Relaxed structures: Cmcm TiSi2(010) on P42/mnm IrO2(110)

8 cells of TiSi2(010) on 5 of IrO2(110), with [001] along [1-11]; the film is strained by +0.3% and −0.8% in the plane and +0.2% along its normal. The learned potential PET-MAD placed the film on the substrate, for up to three pairs of terminations. DFT then relaxed up to 6 Å on each side of the interface, with the rest of the substrate held and the rest of the film rigid, and the same atoms of each slab alone.

The interface (40 Ir, 80 O, 64 Si and 32 Ti atoms), relaxed in r2SCAN+rVV10:
216
Lattice="3.1588 6.3217 0 -12.6354 6.3217 0 0 0 38.4" pbc="T T F"
O 0 0.019 6.885
O -9.477 6.34 6.885
O -6.318 6.34 6.885
O -3.159 6.34 6.885
O 0 6.34 6.885
O -1.579 1.975 7.998
O -7.897 4.38 7.993
O -4.738 4.38 7.993
O -1.579 4.38 7.993
O 1.58 4.38 7.993
Ir -11.056 6.339 8.033
Ir -7.897 6.339 8.033
Ir -4.738 6.339 8.033
Ir -1.579 6.339 8.033
Ir 1.58 6.339 8.033
O -11.056 8.297 7.998
O -7.897 8.297 7.998
O -4.738 8.297 7.998
O -1.579 8.297 7.998
O -7.897 10.702 7.993
Ir -6.318 3.179 8.118
Ir -3.159 3.179 8.118
Ir 0 3.179 8.118
Ir -9.477 9.5 8.118
Ir -6.318 9.5 8.118
O -0.001 0.012 9.284
O -9.477 6.334 9.284
O -6.318 6.334 9.284
O -3.159 6.334 9.284
O -0.001 6.334 9.284
O -3.159 3.142 10.036
O 0 3.142 10.036
O -9.477 9.464 10.036
O -6.318 9.464 10.036
O -3.159 9.464 10.036
O -1.58 1.211 11.23
Ir -4.739 3.159 11.233
Ir -1.58 3.159 11.233
Ir 1.579 3.159 11.233
O -7.897 5.105 11.222
O -4.738 5.105 11.222
O -1.579 5.105 11.222
O 1.58 5.105 11.222
Ir -9.476 6.32 11.229
Ir -6.317 6.32 11.229
Ir -3.159 6.32 11.229
Ir 0 6.32 11.229
Ir 3.159 6.32 11.229
O -11.057 7.533 11.23
O -7.898 7.533 11.23
O -4.739 7.533 11.23
O -1.58 7.533 11.23
Ir -7.897 9.48 11.233
Ir -4.738 9.48 11.233
O -7.897 11.427 11.222
O -6.318 3.161 12.453
O -3.159 3.161 12.453
O 0 3.161 12.453
O -9.477 9.483 12.453
O -6.318 9.483 12.453
O 0 0 13.196
O -9.476 6.322 13.196
O -6.318 6.322 13.196
O -3.159 6.322 13.196
O 0 6.322 13.196
O -1.579 1.954 14.413
Ir -3.156 3.168 14.4
Ir 0.012 3.169 14.4
O -7.893 4.368 14.368
O -4.733 4.375 14.409
O -1.574 4.375 14.413
O 1.586 4.374 14.39
Ir -11.069 6.318 14.39
Ir -7.891 6.318 14.389
Ir -4.721 6.325 14.427
Ir 1.567 6.323 14.43
O -11.058 8.273 14.404
O -7.897 8.27 14.408
O -4.742 8.275 14.417
O -1.575 8.273 14.43
Ir -9.473 9.484 14.4
Ir -6.321 9.486 14.393
Ir -3.16 9.479 14.396
O -7.898 10.693 14.382
Ir -1.577 6.321 14.459
O -9.495 6.302 15.558
O -6.288 6.303 15.594
O -9.489 12.589 15.599
O -0.013 6.254 15.691
O -3.152 6.355 15.723
O -3.151 3.228 16.327
O 0.054 3.283 16.336
O -6.33 9.53 16.34
O -3.173 9.454 16.323
O -9.454 9.559 16.355
O -1.554 1.207 17.343
O -7.932 5.124 17.356
Ir -4.733 3.232 17.507
Ir -1.563 3.154 17.493
O -11.046 7.553 17.49
O -7.958 7.565 17.465
Ir -4.745 9.515 17.54
Ir -9.501 6.317 17.608
Ir -6.421 6.342 17.631
Ir -11.018 9.492 17.573
Ir -7.887 9.529 17.554
Ir -12.579 6.398 17.714
O -4.804 5.177 17.861
Ir -3.169 6.357 17.948
Ir 0.077 6.372 17.921
O 1.681 5.136 18.049
O -4.818 7.555 17.963
O -1.523 7.596 17.978
O -7.862 11.452 17.987
O -1.578 5.106 18.091
O -0.02 3.096 18.692
O -6.283 3.218 18.681
O -3.141 3.177 18.761
O -9.4 9.27 18.922
O -6.316 9.64 18.881
Ti -8.392 7.467 19.418
Ti -5.244 6.402 19.743
Ti 2.208 6.137 19.868
Ti -0.648 7.959 19.934
Ti -7.042 11.328 19.899
Ti -2.359 4.645 19.99
Ti 0.698 3.232 20.338
Ti -3.778 9.405 20.343
Si -6.26 8.738 20.466
Si -9.4 10.151 20.491
Si -2.969 7.039 20.579
Si -11.088 7.205 20.611
Si -7.715 5.447 20.667
Si -0.088 5.583 20.696
Si -1.527 2.288 20.883
Si -4.691 3.984 20.895
Si -7.022 7.13 22.123
Si -8.697 11.858 22.093
Si -10.187 8.709 22.195
Si -5.531 10.249 22.183
Si -3.865 5.591 22.294
Si 0.791 7.06 22.345
Si -0.786 3.975 22.378
Si -2.299 8.637 22.366
Ti -9.437 6.322 22.813
Ti -7.856 9.484 22.768
Ti 0.048 1.565 22.906
Ti -3.121 3.154 22.925
Ti 1.607 4.745 22.922
Ti -6.271 4.753 22.902
Ti -1.538 6.311 22.937
Ti -4.685 7.891 22.911
Si -8.638 7.897 24.837
Si -7.076 11.064 24.832
Si -1.537 2.361 24.908
Si 0.835 3.155 24.892
Si -4.699 3.951 24.905
Si -2.335 4.74 24.911
Si -7.867 5.529 24.865
Si 0.049 5.527 24.906
Si -5.489 6.324 24.878
Si 2.413 6.314 24.88
Si -11.001 7.107 24.866
Si -3.127 7.109 24.904
Si -0.745 7.896 24.913
Si -6.281 8.692 24.863
Si -3.907 9.482 24.889
Si -9.43 10.269 24.86
Ti -0.749 3.947 26.864
Ti -3.908 5.528 26.864
Ti -7.067 7.108 26.864
Ti 0.831 7.108 26.864
Ti -10.225 8.689 26.864
Ti -2.328 8.689 26.864
Ti -5.487 10.269 26.864
Ti -8.646 11.85 26.864
Si 0.041 1.577 27.483
Si -3.118 3.158 27.483
Si -6.276 4.738 27.483
Si 1.621 4.738 27.483
Si -9.435 6.319 27.483
Si -1.538 6.319 27.483
Si -4.697 7.899 27.483
Si -7.856 9.479 27.483
Si 0.83 3.157 29.11
Si -2.328 4.737 29.11
Si -5.487 6.317 29.11
Si 2.41 6.317 29.11
Si -8.646 7.898 29.11
Si -0.749 7.898 29.11
Si -3.908 9.478 29.11
Si -7.067 11.059 29.11
Ti -1.538 2.366 29.594
Ti -4.697 3.946 29.594
Ti -7.855 5.527 29.594
Ti 0.042 5.527 29.594
Ti -11.014 7.107 29.594
Ti -3.117 7.107 29.594
Ti -6.276 8.688 29.594
Ti -9.435 10.268 29.594
Si 0.042 1.577 31.624
Si -3.117 3.158 31.624
Si -0.743 3.947 31.613
Si -6.276 4.738 31.624
Si 1.621 4.738 31.624
Si -3.902 5.527 31.613
Si -9.434 6.318 31.624
Si -1.537 6.318 31.624
Si -7.061 7.108 31.613
Si 0.837 7.108 31.613
Si -4.696 7.899 31.624
Si -10.219 8.688 31.613
Si -2.322 8.688 31.613
Si -7.855 9.479 31.624
Si -5.481 10.269 31.613
Si -8.64 11.849 31.613

The strained slab of Cmcm TiSi2(010) alone (64 Si and 32 Ti atoms), relaxed in r2SCAN+rVV10:
96
Lattice="3.1588 6.3217 0 -12.6354 6.3217 0 0 0 25.6" pbc="T T F"
Si -4.656 3.95 6.698
Si 0.083 5.53 6.703
Si -10.972 7.11 6.701
Si -6.234 8.691 6.691
Ti 0.872 3.158 7.024
Ti -2.287 4.739 7.024
Ti -5.446 6.321 7.023
Ti 2.453 6.32 7.025
Ti -8.602 7.901 7.024
Ti -0.708 7.901 7.024
Ti -3.867 9.481 7.024
Ti -7.024 11.059 7.023
Si -1.497 2.369 7.487
Si -7.815 5.529 7.489
Si -3.077 7.11 7.488
Si -9.394 10.271 7.487
Si -0.642 4.079 8.912
Si -3.932 5.398 8.911
Si 0.807 6.979 8.911
Si -6.959 7.241 8.912
Si -10.249 8.559 8.911
Si -2.221 8.821 8.912
Si -5.512 10.138 8.911
Si -8.539 11.982 8.912
Ti 0.005 1.617 9.696
Ti -2.999 3.12 9.696
Ti 1.739 4.701 9.696
Ti -6.313 4.778 9.697
Ti -9.317 6.281 9.696
Ti -1.574 6.358 9.696
Ti -4.579 7.861 9.697
Ti -7.892 9.519 9.697
Si -1.497 2.368 11.703
Si 0.872 3.159 11.666
Si -4.656 3.949 11.681
Si -2.287 4.739 11.666
Si -7.815 5.529 11.703
Si 0.082 5.529 11.681
Si -5.446 6.319 11.666
Si 2.451 6.319 11.666
Si -10.974 7.109 11.681
Si -3.077 7.11 11.703
Si -8.605 7.9 11.666
Si -0.708 7.9 11.666
Si -6.236 8.69 11.682
Si -3.866 9.48 11.667
Si -9.394 10.27 11.703
Si -7.025 11.061 11.666
Ti -0.708 3.949 13.688
Ti -3.866 5.529 13.688
Ti -7.025 7.11 13.688
Ti 0.872 7.11 13.688
Ti -10.184 8.69 13.688
Ti -2.287 8.69 13.688
Ti -5.446 10.271 13.688
Ti -8.605 11.851 13.688
Si 0.083 1.578 14.307
Si -3.076 3.159 14.307
Si -6.235 4.739 14.307
Si 1.662 4.739 14.307
Si -9.394 6.32 14.307
Si -1.497 6.32 14.307
Si -4.656 7.9 14.307
Si -7.814 9.481 14.307
Si 0.872 3.158 15.934
Si -2.287 4.738 15.934
Si -5.446 6.319 15.934
Si 2.451 6.319 15.934
Si -8.605 7.899 15.934
Si -0.708 7.899 15.934
Si -3.866 9.48 15.934
Si -7.025 11.06 15.934
Ti -1.496 2.367 16.418
Ti -4.655 3.947 16.418
Ti -7.814 5.528 16.418
Ti 0.083 5.528 16.418
Ti -10.973 7.108 16.418
Ti -3.076 7.108 16.418
Ti -6.235 8.689 16.418
Ti -9.393 10.269 16.418
Si 0.083 1.578 18.448
Si -3.075 3.159 18.448
Si -0.701 3.948 18.437
Si -6.234 4.739 18.448
Si 1.663 4.739 18.448
Si -3.86 5.529 18.437
Si -9.393 6.32 18.448
Si -1.496 6.32 18.448
Si -7.019 7.109 18.437
Si 0.878 7.109 18.437
Si -4.655 7.9 18.448
Si -10.178 8.689 18.437
Si -2.281 8.689 18.437
Si -7.814 9.48 18.448
Si -5.44 10.27 18.437
Si -8.599 11.85 18.437

The interface (40 Ir, 80 O, 64 Si and 32 Ti atoms), relaxed in r2SCAN+rVV10:
216
Lattice="3.1588 6.3217 0 -12.6354 6.3217 0 0 0 38.4" pbc="T T F"
O 0 0.019 6.739
O -9.477 6.34 6.739
O -6.318 6.34 6.739
O -3.159 6.34 6.739
O 0 6.34 6.739
O -7.897 4.38 7.847
O -4.738 4.38 7.847
O -1.579 4.38 7.847
O 1.58 4.38 7.847
O -7.897 10.702 7.847
O -1.579 1.975 7.852
Ir -11.056 6.339 7.887
Ir -7.897 6.339 7.887
Ir -4.738 6.339 7.887
Ir -1.579 6.339 7.887
Ir 1.58 6.339 7.887
O -11.056 8.297 7.852
O -7.897 8.297 7.852
O -4.738 8.297 7.852
O -1.579 8.297 7.852
Ir -6.318 3.179 7.973
Ir -3.159 3.179 7.973
Ir 0 3.179 7.973
Ir -9.477 9.5 7.973
Ir -6.318 9.5 7.973
O -0.001 0.012 9.138
O -9.477 6.334 9.138
O -6.318 6.334 9.138
O -3.159 6.334 9.138
O -0.001 6.334 9.138
O -3.159 3.142 9.89
O 0 3.142 9.89
O -9.477 9.464 9.89
O -6.318 9.464 9.89
O -3.159 9.464 9.89
O -1.58 1.211 11.085
Ir -4.739 3.159 11.088
Ir -1.58 3.159 11.088
Ir 1.579 3.159 11.088
O -7.897 5.105 11.076
O -4.738 5.105 11.076
O -1.579 5.105 11.076
O 1.58 5.105 11.076
Ir -9.476 6.32 11.083
Ir -6.317 6.32 11.083
Ir -3.159 6.32 11.083
Ir 0 6.32 11.083
Ir 3.159 6.32 11.083
O -11.057 7.533 11.085
O -7.898 7.533 11.085
O -4.739 7.533 11.085
O -1.58 7.533 11.085
Ir -7.897 9.48 11.088
Ir -4.738 9.48 11.088
O -7.897 11.427 11.076
O -6.318 3.161 12.307
O -3.159 3.161 12.307
O 0 3.161 12.307
O -9.477 9.483 12.307
O -6.318 9.483 12.307
O 0 0 13.05
O -9.476 6.322 13.05
O -6.318 6.322 13.05
O -3.159 6.322 13.05
O 0 6.322 13.05
O -1.583 1.941 14.248
Ir -6.303 3.158 14.247
O -11.06 8.26 14.232
O -7.904 8.268 14.23
O -4.736 8.274 14.224
O -1.566 8.274 14.231
Ir -9.487 9.47 14.228
Ir -6.316 9.476 14.238
Ir -0.002 3.144 14.255
Ir -3.148 3.157 14.259
O -7.889 4.367 14.293
O -4.728 4.375 14.265
O -1.57 4.371 14.29
O 1.578 4.363 14.254
Ir -11.056 6.314 14.295
Ir -7.905 6.322 14.292
Ir -4.746 6.327 14.273
Ir -1.568 6.329 14.268
Ir 1.583 6.315 14.279
O -7.903 10.684 14.261
O -3.14 6.411 15.45
O -0.004 0.077 15.494
O -6.361 6.381 15.502
O 0.01 6.368 15.507
O -9.466 6.331 15.566
O -9.508 9.338 16.131
O -6.319 9.401 16.148
O 0.015 2.986 16.199
O -3.119 3.062 16.22
O -3.125 9.389 16.187
O -4.754 5.116 17.027
O 1.602 5.041 17.131
O -7.9 11.356 17.134
O -4.777 7.467 17.27
Ir -7.929 9.417 17.295
Ir -4.752 9.4 17.325
Ir -1.517 3.04 17.401
Ir -4.704 3.199 17.398
O -1.568 5.057 17.435
Ir -11.034 9.408 17.376
Ir -3.21 6.311 17.458
Ir -6.294 6.233 17.621
Ir 0.083 6.255 17.596
Ir -9.45 12.514 17.592
Ir -9.505 6.133 17.71
O -7.859 4.975 17.809
O -1.529 7.539 17.798
O -1.514 1.158 17.94
O -11.064 7.423 17.943
O -7.952 7.472 17.881
O -9.451 9.481 18.519
O -6.369 9.384 18.594
O -3.2 9.476 18.598
O 0.078 3.291 18.759
O -3.096 3.377 18.791
Si -2.321 4.886 19.064
Si -1.05 7.236 19.498
Si -8.497 7.409 19.588
Si 2.496 5.603 19.745
Si -5.24 5.825 19.675
Si -6.907 10.575 19.743
Ti -1.75 1.541 20.126
Ti -7.657 5.036 20.127
Ti -11.009 6.646 20.075
Si -3.746 8.845 20.06
Si 0.744 2.627 20.201
Ti 0.07 5.039 20.35
Ti -6.133 8.152 20.431
Ti -4.551 3.324 20.461
Ti -9.36 9.658 20.468
Ti -3.111 6.536 20.613
Si -9.35 5.768 22.213
Si 0.054 0.97 22.269
Si -3.028 2.563 22.342
Si -0.711 3.357 22.261
Si -6.186 4.172 22.333
Si -6.97 6.538 22.286
Si 0.867 6.521 22.328
Si -10.172 8.099 22.337
Si -5.4 9.734 22.336
Si -8.57 11.281 22.317
Si 1.688 4.171 22.372
Si -3.819 4.917 22.412
Si -1.468 5.727 22.394
Si -7.758 8.912 22.356
Si -4.633 7.34 22.467
Si -2.24 8.121 22.45
Ti 0.875 2.571 24.32
Ti -8.587 7.296 24.339
Ti -6.982 10.509 24.343
Ti -2.255 4.144 24.398
Ti -5.435 5.737 24.399
Ti 2.491 5.753 24.351
Ti -0.66 7.315 24.394
Ti -3.838 8.928 24.397
Si -1.47 1.79 24.941
Si -4.629 3.37 24.941
Si -7.788 4.951 24.941
Si 0.109 4.951 24.941
Si -10.947 6.531 24.941
Si -3.05 6.531 24.941
Si -6.209 8.111 24.941
Si -9.368 9.692 24.941
Si -0.679 3.37 26.53
Si -3.838 4.95 26.53
Si -6.997 6.53 26.53
Si 0.9 6.53 26.53
Si -10.156 8.111 26.53
Si -2.259 8.111 26.53
Si -5.418 9.691 26.53
Si -8.576 11.272 26.53
Ti 0.112 0.999 27.098
Ti -3.047 2.579 27.098
Ti -6.206 4.159 27.098
Ti 1.691 4.159 27.098
Ti -9.365 5.74 27.098
Ti -1.468 5.74 27.098
Ti -4.627 7.32 27.098
Ti -7.785 8.901 27.098
Si -1.466 1.79 29.111
Si 0.902 2.58 29.099
Si -4.625 3.37 29.111
Si -2.257 4.161 29.099
Si -7.784 4.95 29.111
Si 0.113 4.95 29.111
Si -5.415 5.741 29.099
Si 2.482 5.741 29.099
Si -10.943 6.531 29.111
Si -3.046 6.531 29.111
Si -8.574 7.322 29.099
Si -0.677 7.322 29.099
Si -6.205 8.111 29.111
Si -3.836 8.902 29.099
Si -9.363 9.692 29.111
Si -6.995 10.483 29.099
Ti -0.681 3.367 31.069
Ti -3.84 4.947 31.069
Ti -6.999 6.528 31.069
Ti 0.898 6.528 31.069
Ti -10.158 8.108 31.069
Ti -2.261 8.108 31.069
Ti -5.42 9.688 31.069
Ti -8.578 11.269 31.069
Si 0.109 0.996 31.668
Si -3.05 2.576 31.668
Si -6.209 4.157 31.668
Si 1.688 4.157 31.668
Si -9.368 5.737 31.668
Si -1.471 5.737 31.668
Si -4.63 7.317 31.668
Si -7.788 8.898 31.668

The strained slab of Cmcm TiSi2(010) alone (64 Si and 32 Ti atoms), relaxed in r2SCAN+rVV10:
96
Lattice="3.1588 6.3217 0 -12.6354 6.3217 0 0 0 25.6" pbc="T T F"
Si 0.884 2.55 6.984
Si -2.275 4.131 6.984
Si -5.433 5.711 6.984
Si 2.464 5.711 6.984
Si -8.592 7.292 6.984
Si -0.695 7.292 6.984
Si -3.854 8.872 6.984
Si -7.013 10.453 6.984
Ti -1.485 1.76 7.437
Ti -4.644 3.341 7.437
Ti -7.803 4.921 7.437
Ti 0.095 4.921 7.437
Ti -10.961 6.502 7.437
Ti -3.064 6.502 7.437
Ti -6.223 8.082 7.437
Ti -9.382 9.662 7.437
Si 0.095 0.97 9.415
Si -3.064 2.55 9.415
Si -0.695 3.341 9.422
Si -6.223 4.131 9.415
Si 1.674 4.131 9.415
Si -3.854 4.921 9.422
Si -9.382 5.711 9.415
Si -1.485 5.711 9.415
Si -7.013 6.502 9.422
Si 0.884 6.502 9.422
Si -4.644 7.292 9.415
Si -10.172 8.082 9.422
Si -2.275 8.082 9.422
Si -7.803 8.872 9.415
Si -5.433 9.662 9.422
Si -8.592 11.243 9.422
Ti 0.884 2.55 11.414
Ti -2.275 4.131 11.414
Ti -5.434 5.711 11.414
Ti 2.463 5.711 11.414
Ti -8.593 7.292 11.414
Ti -0.696 7.292 11.414
Ti -3.854 8.872 11.414
Ti -7.013 10.453 11.414
Si -1.486 1.76 12.011
Si -4.644 3.341 12.011
Si -7.803 4.921 12.011
Si 0.094 4.921 12.011
Si -10.962 6.502 12.011
Si -3.065 6.502 12.011
Si -6.224 8.082 12.011
Si -9.383 9.662 12.011
Si -0.694 3.34 13.599
Si -3.853 4.921 13.599
Si -7.012 6.501 13.599
Si 0.885 6.501 13.599
Si -10.171 8.082 13.599
Si -2.274 8.082 13.599
Si -5.433 9.662 13.599
Si -8.591 11.242 13.599
Ti 0.097 0.969 14.168
Ti -3.062 2.55 14.168
Ti -6.221 4.13 14.168
Ti 1.676 4.13 14.168
Ti -9.38 5.71 14.168
Ti -1.483 5.71 14.168
Ti -4.642 7.291 14.168
Ti -7.801 8.871 14.168
Si -1.481 1.76 16.181
Si 0.887 2.551 16.169
Si -4.64 3.341 16.181
Si -2.272 4.131 16.169
Si -7.799 4.921 16.181
Si 0.098 4.921 16.181
Si -5.43 5.712 16.169
Si 2.467 5.712 16.169
Si -10.958 6.502 16.181
Si -3.061 6.502 16.181
Si -8.589 7.292 16.169
Si -0.692 7.292 16.169
Si -6.22 8.082 16.181
Si -3.851 8.873 16.169
Si -9.379 9.662 16.181
Si -7.01 10.453 16.169
Ti -0.696 3.337 18.138
Ti -3.855 4.918 18.138
Ti -7.014 6.498 18.138
Ti 0.883 6.498 18.138
Ti -10.173 8.079 18.138
Ti -2.276 8.079 18.138
Ti -5.435 9.659 18.138
Ti -8.593 11.239 18.138
Si 0.094 0.966 18.737
Si -3.065 2.547 18.737
Si -6.224 4.127 18.737
Si 1.673 4.127 18.737
Si -9.383 5.708 18.737
Si -1.486 5.708 18.737
Si -4.645 7.288 18.737
Si -7.803 8.869 18.737

The interface (40 Ir, 80 O, 64 Si and 32 Ti atoms), relaxed in r2SCAN+rVV10:
216
Lattice="3.1588 6.3217 0 -12.6354 6.3217 0 0 0 38.4" pbc="T T F"
O 0 0.019 6.751
O -9.477 6.34 6.751
O -6.318 6.34 6.751
O -3.159 6.34 6.751
O 0 6.34 6.751
O -1.579 1.975 7.864
O -7.897 4.38 7.858
O -4.738 4.38 7.858
O -1.579 4.38 7.858
O 1.58 4.38 7.858
Ir -11.056 6.339 7.899
Ir -7.897 6.339 7.899
Ir -4.738 6.339 7.899
Ir -1.579 6.339 7.899
Ir 1.58 6.339 7.899
O -11.056 8.297 7.864
O -7.897 8.297 7.864
O -4.738 8.297 7.864
O -1.579 8.297 7.864
O -7.897 10.702 7.858
Ir -6.318 3.179 7.984
Ir -3.159 3.179 7.984
Ir 0 3.179 7.984
Ir -9.477 9.5 7.984
Ir -6.318 9.5 7.984
O -0.001 0.012 9.15
O -9.477 6.334 9.15
O -6.318 6.334 9.15
O -3.159 6.334 9.15
O -0.001 6.334 9.15
O -3.159 3.142 9.901
O 0 3.142 9.901
O -9.477 9.464 9.901
O -6.318 9.464 9.901
O -3.159 9.464 9.901
O -1.58 1.211 11.096
Ir -4.739 3.159 11.099
Ir -1.58 3.159 11.099
Ir 1.579 3.159 11.099
O -7.897 5.105 11.088
O -4.738 5.105 11.088
O -1.579 5.105 11.088
O 1.58 5.105 11.088
Ir -9.476 6.32 11.094
Ir -6.317 6.32 11.094
Ir -3.159 6.32 11.094
Ir 0 6.32 11.094
Ir 3.159 6.32 11.094
O -11.057 7.533 11.096
O -7.898 7.533 11.096
O -4.739 7.533 11.096
O -1.58 7.533 11.096
Ir -7.897 9.48 11.099
Ir -4.738 9.48 11.099
O -7.897 11.427 11.088
O -6.318 3.161 12.319
O -3.159 3.161 12.319
O 0 3.161 12.319
O -9.477 9.483 12.319
O -6.318 9.483 12.319
O 0 0 13.062
O -9.476 6.322 13.062
O -6.318 6.322 13.062
O -3.159 6.322 13.062
O 0 6.322 13.062
O -1.583 1.945 14.271
Ir -3.163 3.159 14.256
Ir 0.005 3.156 14.275
O -7.891 4.368 14.262
O -4.741 4.369 14.266
O -1.577 4.366 14.272
O 1.583 4.367 14.276
Ir -11.059 6.319 14.282
Ir -7.896 6.321 14.281
Ir -4.738 6.318 14.28
Ir -1.58 6.315 14.281
Ir 1.578 6.316 14.278
O -11.057 8.268 14.274
O -7.899 8.271 14.274
O -4.739 8.268 14.257
O -1.581 8.266 14.258
Ir -9.478 9.478 14.277
Ir -6.314 9.479 14.261
Ir -3.159 9.475 14.256
O -7.897 10.69 14.275
O -9.476 6.315 15.478
O -3.171 6.315 15.492
O 0.003 6.29 15.475
O 3.149 6.321 15.49
O -6.309 6.368 15.491
O 0.012 3.137 16.242
O -3.176 3.186 16.189
O -3.165 9.434 16.192
O -9.482 9.464 16.247
O -6.3 9.462 16.198
Ir -1.597 3.145 17.39
Ir -4.75 3.15 17.384
O -7.931 5.094 17.366
O -1.57 7.528 17.421
Ir -7.863 9.482 17.404
Ir -4.733 9.455 17.389
O -7.906 11.42 17.447
O -1.583 1.203 17.49
O -4.745 5.091 17.515
O -1.569 5.09 17.476
O -11.078 7.519 17.468
O -7.889 7.53 17.509
Ir -11.068 9.452 17.471
O 1.558 5.084 17.552
Ir -9.508 6.336 17.561
Ir -6.334 6.286 17.576
Ir -3.136 6.299 17.598
Ir 0.001 6.329 17.573
O -4.735 7.506 17.601
Ir -9.486 12.607 17.596
O -0.107 3.002 18.731
O -3.205 3.179 18.652
O -3.153 9.446 18.706
O -9.368 9.495 18.698
O -6.25 9.619 18.715
Si -7.001 5.459 19.752
Si -9.818 6.443 19.933
Si -0.152 6.521 19.912
Si -2.815 6.418 19.971
Si -9.308 12.414 19.985
Si -0.624 2.137 20.169
Si -5.92 10.438 20.17
Si -3.058 2.875 20.277
Si -3.107 8.858 20.277
Si -8.893 9.676 20.299
Si 1.304 4.677 20.632
Si -7.635 7.55 20.575
Si -5.241 7.763 20.571
Si -1.234 4.469 20.72
Si -4.861 5.311 20.653
Si -10.99 8.557 20.745
Ti -1.409 7.968 21.955
Ti -7.731 11.271 21.968
Ti 1.752 6.523 22.269
Ti -4.61 9.608 22.319
Ti -3.047 4.883 22.381
Ti 0.157 3.313 22.542
Ti -6.216 6.485 22.518
Ti -9.302 8.062 22.46
Si -2.249 2.516 22.945
Si -5.397 4.065 22.895
Si -8.558 5.658 22.917
Si -3.805 7.273 22.925
Si -0.643 5.705 22.963
Si -11.675 7.242 22.97
Si -6.966 8.892 22.958
Si -10.087 10.468 22.964
Si -4.591 5.675 24.523
Si -7.761 7.262 24.546
Si -3.014 8.836 24.543
Si -1.448 4.105 24.557
Si 0.15 7.279 24.566
Si -10.893 8.851 24.564
Si -6.163 10.438 24.569
Si -9.322 12.005 24.586
Ti -0.64 1.735 25.118
Ti -3.799 3.315 25.118
Ti -6.958 4.896 25.118
Ti 0.939 4.896 25.118
Ti -10.117 6.476 25.118
Ti -2.219 6.476 25.118
Ti -5.378 8.057 25.118
Ti -8.537 9.637 25.118
Si -2.219 2.524 27.102
Si 0.15 3.315 27.102
Si -5.378 4.104 27.102
Si -3.009 4.896 27.102
Si -8.537 5.685 27.102
Si -0.64 5.685 27.102
Si -6.168 6.476 27.102
Si 1.729 6.476 27.102
Si -11.696 7.265 27.102
Si -3.799 7.265 27.102
Si -9.327 8.057 27.102
Si -1.43 8.057 27.102
Si -6.958 8.846 27.102
Si -4.588 9.637 27.102
Si -10.117 10.426 27.102
Si -7.747 11.218 27.102
Ti -1.431 4.103 29.057
Ti -4.59 5.683 29.057
Ti -7.749 7.263 29.057
Ti 0.148 7.263 29.057
Ti -10.908 8.844 29.057
Ti -3.011 8.844 29.057
Ti -6.169 10.424 29.057
Ti -9.328 12.005 29.057
Si -0.642 1.734 29.743
Si -3.801 3.314 29.743
Si -6.96 4.895 29.743
Si 0.938 4.895 29.743
Si -10.118 6.475 29.743
Si -2.221 6.475 29.743
Si -5.38 8.056 29.743
Si -8.539 9.636 29.743
Si 0.147 3.316 31.485
Si -3.012 4.896 31.485
Si -6.17 6.477 31.485
Si 1.727 6.477 31.485
Si -9.329 8.057 31.485
Si -1.432 8.057 31.485
Si -4.591 9.638 31.485
Si -7.75 11.218 31.485
Ti -2.222 2.525 31.651
Ti -5.381 4.105 31.651
Ti -8.54 5.685 31.651
Ti -0.642 5.685 31.651
Ti -11.698 7.266 31.651
Ti -3.801 7.266 31.651
Ti -6.96 8.846 31.651
Ti -10.119 10.427 31.651

The strained slab of Cmcm TiSi2(010) alone (64 Si and 32 Ti atoms), relaxed in r2SCAN+rVV10:
96
Lattice="3.1588 6.3217 0 -12.6354 6.3217 0 0 0 25.6" pbc="T T F"
Si -1.448 4.076 7.045
Si -4.608 5.656 7.045
Si -7.766 7.237 7.045
Si 0.13 7.235 7.045
Si -10.925 8.818 7.045
Si -3.029 8.816 7.045
Si -6.188 10.395 7.045
Si -9.347 11.976 7.045
Si -0.659 1.704 7.111
Si -3.819 3.285 7.111
Si -6.977 4.865 7.111
Si 0.92 4.865 7.11
Si -10.136 6.446 7.111
Si -2.239 6.446 7.11
Si -5.397 8.026 7.11
Si -8.556 9.606 7.11
Ti 0.13 3.284 9.196
Ti -3.029 4.865 9.196
Ti -6.188 6.445 9.196
Ti 1.71 6.445 9.196
Ti -9.347 8.026 9.196
Ti -1.449 8.026 9.196
Ti -4.608 9.606 9.196
Ti -7.767 11.187 9.196
Si -2.239 2.494 9.646
Si -5.398 4.075 9.647
Si -8.557 5.655 9.646
Si -0.66 5.655 9.646
Si -11.716 7.235 9.647
Si -3.819 7.236 9.646
Si -6.977 8.816 9.646
Si -10.136 10.396 9.646
Si -1.449 4.074 11.293
Si -4.608 5.655 11.293
Si -7.767 7.235 11.293
Si 0.13 7.235 11.293
Si -10.926 8.816 11.293
Si -3.029 8.816 11.293
Si -6.188 10.396 11.293
Si -9.347 11.976 11.293
Ti -0.66 1.704 11.912
Ti -3.819 3.284 11.912
Ti -6.977 4.865 11.912
Ti 0.92 4.865 11.912
Ti -10.136 6.445 11.912
Ti -2.239 6.445 11.912
Ti -5.398 8.026 11.912
Ti -8.557 9.606 11.912
Si -2.239 2.493 13.896
Si 0.13 3.284 13.896
Si -5.398 4.073 13.896
Si -3.029 4.865 13.896
Si -8.557 5.654 13.896
Si -0.66 5.654 13.896
Si -6.188 6.445 13.896
Si 1.71 6.445 13.896
Si -11.716 7.234 13.896
Si -3.819 7.234 13.896
Si -9.346 8.026 13.896
Si -1.449 8.026 13.896
Si -6.978 8.815 13.896
Si -4.608 9.606 13.896
Si -10.136 10.395 13.896
Si -7.767 11.187 13.896
Ti -1.451 4.072 15.851
Ti -4.61 5.652 15.851
Ti -7.769 7.232 15.851
Ti 0.129 7.232 15.851
Ti -10.928 8.813 15.851
Ti -3.03 8.813 15.851
Ti -6.189 10.393 15.851
Ti -9.348 11.974 15.851
Si -0.662 1.703 16.537
Si -3.821 3.283 16.537
Si -6.979 4.864 16.537
Si 0.918 4.864 16.537
Si -10.138 6.444 16.537
Si -2.241 6.444 16.537
Si -5.4 8.025 16.537
Si -8.559 9.605 16.537
Si 0.128 3.285 18.278
Si -3.031 4.865 18.278
Si -6.19 6.446 18.278
Si 1.707 6.446 18.278
Si -9.349 8.026 18.278
Si -1.452 8.026 18.278
Si -4.611 9.607 18.278
Si -7.77 11.187 18.278
Ti -2.242 2.494 18.444
Ti -5.4 4.074 18.444
Ti -8.559 5.654 18.444
Ti -0.662 5.654 18.444
Ti -11.718 7.235 18.444
Ti -3.821 7.235 18.444
Ti -6.98 8.815 18.444
Ti -10.139 10.396 18.444
